Relaxed structures: MnCo4Ga3

In MnCo4Ga3, one Co atom in 16 (8-fold site) was replaced by Fe or Ru. All runs used one cell of 32 atoms, in which the atoms and the lattice relaxed.

MnCo4Ga3 (R-3m), spin-polarized, relaxed in PBEsol:
{"group": "R-3m", "cell": {"a": 4.003, "c": 19.646}, "sites": [["Co", "6c", 0, 0, 0.1255], ["Co", "6c", 0, 0, 0.3761], ["Ga", "3b", 0, 0, 0.5], ["Ga", "6c", 0, 0, 0.2534], ["Mn", "3a", 0, 0, 0]]}

Fe substituting for Co (8-fold site) in MnCo4Ga3 (R-3m), 1 in 16, spin-polarized, relaxed in PBEsol:
{"group": "R3m", "cell": {"a": 8.004, "c": 19.642}, "sites": [["Co", "3a", 0, 0, 0.3748], ["Co", "3a", 0, 0, 0.6257], ["Co", "3a", 0, 0, 0.876], ["Co", "9b", 0.0001, 0.5, 0.8759], ["Co", "9b", 0.0004, 0.5002, 0.6252], ["Co", "9b", 0.167, 0.3339, 0.4573], ["Co", "9b", 0.167, 0.3341, 0.7079], ["Fe", "3a", 0, 0, 0.125], ["Ga", "3a", 0, 0, 0.0001], ["Ga", "3a", 0, 0, 0.2475], ["Ga", "3a", 0, 0, 0.7535], ["Ga", "9b", 0.0002, 0.5001, 0], ["Ga", "9b", 0.1667, 0.3334, 0.5798], ["Ga", "9b", 0.1672, 0.3344, 0.0866], ["Mn", "3a", 0, 0, 0.5001], ["Mn", "9b", 0.167, 0.3339, 0.8332]]}

Fe substituting for Co (8-fold site) in MnCo4Ga3 (R-3m), 1 in 16, spin-polarized, relaxed in r2SCAN (doubtful):
{"group": "R3m", "cell": {"a": 8.078, "c": 19.912}, "sites": [["Co", "3a", 0, 0, 0.1266], ["Co", "3a", 0, 0, 0.3745], ["Co", "3a", 0, 0, 0.8741], ["Co", "9b", 0.1669, 0.3339, 0.4599], ["Co", "9b", 0.1671, 0.3341, 0.7108], ["Co", "9b", 0.1671, 0.3341, 0.9569], ["Co", "9b", 0.168, 0.3359, 0.2072], ["Fe", "3a", 0, 0, 0.6206], ["Ga", "3a", 0, 0, 0.2533], ["Ga", "3a", 0, 0, 0.4956], ["Ga", "3a", 0, 0, 0.7474], ["Ga", "9b", 0.0022, 0.5011, 0.5009], ["Ga", "9b", 0.1683, 0.3365, 0.5871], ["Ga", "9b", 0.1683, 0.3366, 0.0795], ["Mn", "3a", 0, 0, 0.9987], ["Mn", "9b", 0.1669, 0.3338, 0.3341]]}

Ru substituting for Co (8-fold site) in MnCo4Ga3 (R-3m), 1 in 16, spin-polarized, relaxed in PBEsol:
{"group": "R3m", "cell": {"a": 8.038, "c": 19.707}, "sites": [["Co", "3a", 0, 0, 0.1256], ["Co", "3a", 0, 0, 0.3762], ["Co", "3a", 0, 0, 0.8744], ["Co", "9b", 0.0003, 0.5002, 0.8744], ["Co", "9b", 0.0005, 0.5002, 0.1252], ["Co", "9b", 0.1668, 0.3337, 0.7093], ["Co", "9b", 0.1673, 0.3345, 0.9575], ["Ga", "3a", 0, 0, 0.2533], ["Ga", "3a", 0, 0, 0.4979], ["Ga", "3a", 0, 0, 0.7499], ["Ga", "9b", 0.0009, 0.5004, 0.7466], ["Ga", "9b", 0.1672, 0.3344, 0.8332], ["Ga", "9b", 0.1709, 0.3417, 0.5859], ["Mn", "3a", 0, 0, 0.0004], ["Mn", "9b", 0.0052, 0.5026, 0.0006], ["Ru", "3a", 0, 0, 0.6243]]}

Ru substituting for Co (8-fold site) in MnCo4Ga3 (R-3m), 1 in 16, spin-polarized, relaxed in r2SCAN (doubtful):
{"group": "R3m", "cell": {"a": 8.107, "c": 19.903}, "sites": [["Co", "3a", 0, 0, 0.1236], ["Co", "3a", 0, 0, 0.3734], ["Co", "3a", 0, 0, 0.6269], ["Co", "9b", 0.0002, 0.5001, 0.1232], ["Co", "9b", 0.0015, 0.5007, 0.8764], ["Co", "9b", 0.167, 0.334, 0.9599], ["Co", "9b", 0.1671, 0.3341, 0.7068], ["Ga", "3a", 0, 0, 0.0026], ["Ga", "3a", 0, 0, 0.2468], ["Ga", "3a", 0, 0, 0.751], ["Ga", "9b", 0.0008, 0.5004, 0.7534], ["Ga", "9b", 0.0085, 0.5042, 0.2473], ["Ga", "9b", 0.1668, 0.3336, 0.3331], ["Mn", "3a", 0, 0, 0.5014], ["Mn", "9b", 0.1697, 0.3394, 0.8321], ["Ru", "3a", 0, 0, 0.8775]]}
